Relaxed surfaces of VCa2MoN4 (P63/mmc)

Miller indices refer to the conventional cell with roughly a = 3.0 Å, c = 22.4 Å. A slab's termination, or an adsorbate's site, needn't be the most stable one. Unless it was free, the lattice is the bulk crystal's, which may come from another functional.

A (10-10) slab (16 Ca, 8 Mo, 32 N and 8 V atoms, net moment 7.9 μB), relaxed in r2SCAN:
64
Lattice="3.0376 0 0 0 22.1319 0 0 0 29.9269" pbc="T T F"
Mo 0 16.599 7.869
N 1.519 15.34 8.518
N 1.519 17.858 8.518
Ca 0 13.621 9.133
Ca 0 19.577 9.133
N 1.519 12.182 10.271
Mo 1.519 16.599 10.274
N 1.519 21.016 10.271
N 0 15.367 11.079
N 0 17.83 11.079
V 0 11.26 11.283
V 0 21.937 11.283
N 1.519 1.03 11.842
N 1.519 10.035 11.842
Ca 1.519 13.876 11.936
Ca 1.519 19.322 11.936
Ca 0 2.744 12.51
Ca 0 8.322 12.51
N 0 12.217 12.783
N 0 20.981 12.783
Mo 0 16.599 12.879
N 1.519 4.254 13.59
N 1.519 6.812 13.59
N 1.519 15.373 13.748
N 1.519 17.825 13.748
V 1.519 0.024 13.753
V 1.519 11.042 13.753
Mo 0 5.533 14.391
N 0 1.126 14.485
N 0 9.94 14.485
Ca 0 13.801 14.621
Ca 0 19.397 14.621
Ca 1.519 2.735 15.306
Ca 1.519 8.331 15.306
N 1.519 12.192 15.441
N 1.519 21.006 15.441
Mo 1.519 16.599 15.536
N 0 4.307 16.179
N 0 6.759 16.179
V 0 11.09 16.174
V 0 22.108 16.174
N 0 15.32 16.337
N 0 17.878 16.337
Mo 1.519 5.533 17.048
N 1.519 1.151 17.144
N 1.519 9.915 17.144
Ca 1.519 13.81 17.417
Ca 1.519 19.388 17.417
Ca 0 2.81 17.991
Ca 0 8.256 17.991
N 0 12.096 18.085
N 0 21.101 18.085
V 1.519 0.194 18.644
V 1.519 10.872 18.644
N 1.519 4.302 18.848
N 1.519 6.764 18.848
N 0 1.116 19.656
Mo 0 5.533 19.652
N 0 9.95 19.656
Ca 1.519 2.555 20.794
Ca 1.519 8.511 20.794
N 0 4.274 21.409
N 0 6.792 21.409
Mo 1.519 5.533 22.058

A (10-12) slab (20 Ca, 10 Mo, 40 N and 10 V atoms, net moment 9.5 μB), relaxed in r2SCAN:
80
Lattice="3.0376 0 0 0 22.7487 0 0 0 29.5228" pbc="T T F"
Mo 0 15.448 7.698
N 1.519 14.095 8.109
Ca 0 12.293 8.267
N 1.519 16.561 8.563
N 0 20.421 8.809
N 1.519 10.689 9.117
Ca 0 1.277 9.399
Ca 0 18.134 9.416
V 1.519 20.806 9.814
V 0 9.578 9.929
Mo 1.519 15.048 10.072
N 1.519 8.277 10.208
Ca 0 6.456 10.515
N 0 13.687 10.612
N 1.519 2.325 10.691
N 0 21.954 10.755
N 1.519 19.448 10.995
Ca 1.519 12.032 11.07
N 0 16.113 11.115
N 1.519 4.784 11.288
N 0 10.216 11.58
Mo 0 3.376 11.808
Ca 1.519 0.409 12.006
V 1.519 8.84 12.335
Ca 1.519 17.477 12.273
V 0 20.309 12.345
Mo 0 14.518 12.599
N 0 7.627 12.761
N 0 1.757 13.249
N 1.519 13.112 13.165
Ca 1.519 5.896 13.279
N 1.519 21.187 13.341
N 0 18.836 13.585
Ca 0 11.382 13.666
N 1.519 15.54 13.709
N 0 4.155 13.808
N 1.519 9.609 14.113
Mo 1.519 2.748 14.374
Ca 0 22.548 14.597
V 0 8.332 14.761
V 1.519 19.707 14.761
Ca 0 16.865 14.926
Mo 1.519 13.917 15.149
N 1.519 7.056 15.41
N 0 12.51 15.715
N 1.519 1.124 15.813
Ca 0 5.283 15.857
N 0 20.577 15.937
Ca 1.519 10.768 16.244
N 1.519 18.226 16.181
N 0 14.908 16.273
N 1.519 3.553 16.358
N 0 9.037 16.762
Mo 0 2.147 16.924
V 1.519 7.825 17.188
V 0 19.104 17.178
Ca 1.519 21.936 17.25
Ca 1.519 16.256 17.517
Mo 0 13.289 17.714
N 0 6.449 17.943
N 1.519 11.88 18.235
N 0 0.552 18.408
Ca 1.519 4.632 18.453
N 1.519 19.965 18.528
N 1.519 14.34 18.832
N 0 17.459 18.768
N 0 2.977 18.911
Ca 0 10.209 19.007
N 1.519 8.387 19.315
Mo 1.519 1.617 19.451
V 0 7.087 19.594
V 1.519 18.607 19.709
Ca 0 15.388 20.123
Ca 0 21.28 20.107
N 1.519 5.976 20.406
N 0 18.992 20.713
N 1.519 0.104 20.96
Ca 0 4.371 21.256
N 1.519 2.569 21.414
Mo 0 1.216 21.824

A (11-22) slab (28 Ca, 14 Mo, 56 N and 14 V atoms, net moment 2.5 μB), relaxed in r2SCAN:
112
Lattice="5.2613 0 0 0 22.3394 0 0 0 25.8906" pbc="T T F"
Ca 4.644 20.417 7.486
N 5.239 4.119 7.699
Ca 3.456 8.243 7.687
N 1.712 20.936 7.724
Mo 1.277 5.351 7.857
N 5.204 6.712 7.945
Ca 0.707 2.013 8.085
N 1.75 9.956 8.229
N 4.161 0.528 8.418
N 3.831 12.104 8.528
Ca 2.084 14.055 8.473
N 4.197 18.222 8.473
V 0.387 10.958 8.739
V 2.63 21.965 8.836
N 2.457 4.114 8.98
Ca 1.954 19.001 9.109
Mo 4.185 5.294 9.198
N 0.345 15.452 9.156
N 2.569 6.581 9.265
Mo 4.043 16.639 9.406
Ca 0.858 8.115 9.489
N 4.402 9.673 9.53
V 3.041 10.998 9.562
N 1.214 12.051 9.834
N 1.573 0.665 9.929
N 3.484 20.775 9.906
Ca 3.4 2.352 10.032
Ca 4.643 13.558 10.155
V 5.072 21.996 10.202
N 5.111 3.88 10.466
N 2.847 14.991 10.481
Mo 1.611 5.11 10.665
N 5.123 6.329 10.825
Mo 1.058 16.153 10.866
N 2.718 17.459 10.885
Ca 3.429 7.958 10.999
Ca 4.47 19.056 11.012
N 0.898 20.612 11.226
N 1.61 9.445 11.397
N 3.671 11.622 11.409
N 4.336 0.538 11.544
V 2.502 21.62 11.619
Ca 0.816 2.149 11.698
V 0.059 10.463 11.673
Ca 1.951 13.199 11.746
N 2.519 3.653 11.945
Mo 4.224 4.891 12.123
N 0.191 14.771 12.079
N 2.508 6.126 12.311
Mo 3.67 16.004 12.252
N 0.116 17.245 12.451
Ca 0.777 7.612 12.608
Ca 1.813 18.781 12.579
N 4.358 9.197 12.791
N 3.487 20.377 12.801
V 2.631 10.344 12.945
V 0 21.513 12.945
N 1.774 0.311 13.089
N 0.904 11.49 13.1
Ca 3.448 1.906 13.312
Ca 4.485 13.075 13.283
N 5.146 3.442 13.44
Mo 1.591 4.683 13.639
N 2.753 14.561 13.579
N 5.07 5.916 13.812
Mo 1.037 15.796 13.768
N 2.742 17.035 13.946
Ca 3.31 7.488 14.144
V 5.202 10.224 14.218
Ca 4.446 18.539 14.193
N 0.925 20.149 14.347
V 2.759 21.406 14.272
N 1.59 9.065 14.482
N 3.651 11.242 14.493
N 4.363 0.076 14.664
Ca 0.792 1.632 14.878
Ca 1.832 12.729 14.892
N 2.543 3.228 15.006
Mo 4.203 4.534 15.024
N 0.139 14.359 15.066
Mo 3.651 15.577 15.225
N 2.415 5.696 15.409
N 0.15 16.807 15.425
Ca 0.618 7.129 15.736
V 0.189 21.031 15.688
Ca 1.861 18.335 15.859
N 3.688 20.022 15.962
N 1.777 22.252 15.984
N 4.047 8.636 16.056
V 2.22 9.689 16.329
N 0.859 11.014 16.361
Ca 4.403 12.572 16.402
Mo 1.218 4.048 16.484
N 2.693 14.106 16.625
N 4.917 5.235 16.735
Mo 1.076 15.393 16.693
Ca 3.308 1.686 16.782
N 2.805 16.574 16.911
V 2.631 21.061 17.054
V 4.874 9.729 17.152
N 1.064 2.466 17.418
Ca 3.177 6.633 17.418
N 1.431 8.583 17.362
N 1.1 20.159 17.472
N 3.511 10.732 17.662
Ca 4.554 18.675 17.805
N 0.057 13.975 17.945
Mo 3.985 15.336 18.034
Ca 1.806 12.445 18.203
N 0.022 16.569 18.192
N 3.549 22.091 18.167
Ca 0.617 0.27 18.404

A (10-11) slab (16 Ca, 8 Mo, 32 N and 8 V atoms, net moment 6.7 μB), relaxed in r2SCAN with the first 31 atoms held:
64
Lattice="3.0376 0 0 1.5188 22.2877 0 0 0 28.5166" pbc="T T F"
Ca 3.038 7.493 11.764
N 1.519 3.33 12.153
N 3.038 11.249 12.211
Ca 1.519 18.585 12.2
N 1.519 5.796 12.446
N 3.038 0.054 12.646
Mo 3.038 15.655 12.734
V 1.519 10.057 12.952
Mo 3.038 4.459 13.17
N 3.038 20.061 13.258
N 1.519 14.318 13.459
Ca 1.519 1.529 13.705
N 3.038 8.865 13.694
N 1.519 16.785 13.752
Ca 3.038 12.622 14.14
V 1.519 21.046 14.258
Ca 1.519 7.182 14.377
N 3.038 3.019 14.765
N 1.519 10.939 14.823
Ca 3.038 18.274 14.812
N 3.038 5.486 15.058
Mo 1.519 15.344 15.347
N 3.038 22.031 15.258
V 3.038 9.747 15.564
Mo 1.519 4.149 15.782
N 1.519 19.75 15.87
N 3.038 14.008 16.071
Ca 3.038 1.219 16.317
N 1.519 8.555 16.306
N 3.038 16.474 16.364
Ca 1.519 12.311 16.752
Mo 3.038 16.264 7.802
N 1.519 14.935 8.299
N 1.519 17.443 8.593
Ca 3.038 13.13 8.709
Ca 3.038 19.076 9.426
N 1.519 11.546 9.673
Mo 1.519 15.989 10.188
V 3.038 10.481 10.566
N 1.519 20.429 10.727
N 3.038 14.657 10.829
Ca 3.038 2.179 10.964
N 1.519 9.236 11.039
N 3.038 17.127 11.142
Ca 1.519 13.037 11.5
V 3.038 21.207 11.826
V 3.038 20.645 16.77
Ca 3.038 6.797 17.024
N 1.519 2.726 17.405
N 3.038 10.595 17.457
Ca 1.519 17.775 17.608
N 1.519 5.189 17.659
V 1.519 9.362 17.935
N 1.519 21.783 17.915
Mo 3.038 3.901 18.337
N 3.038 19.398 18.285
N 3.038 8.332 18.843
V 1.519 20.565 19.242
Ca 1.519 0.947 19.262
Ca 1.519 6.837 19.846
N 3.038 2.578 20.003
N 3.038 5.062 20.201
N 3.038 21.051 20.163
Mo 1.519 3.763 20.747
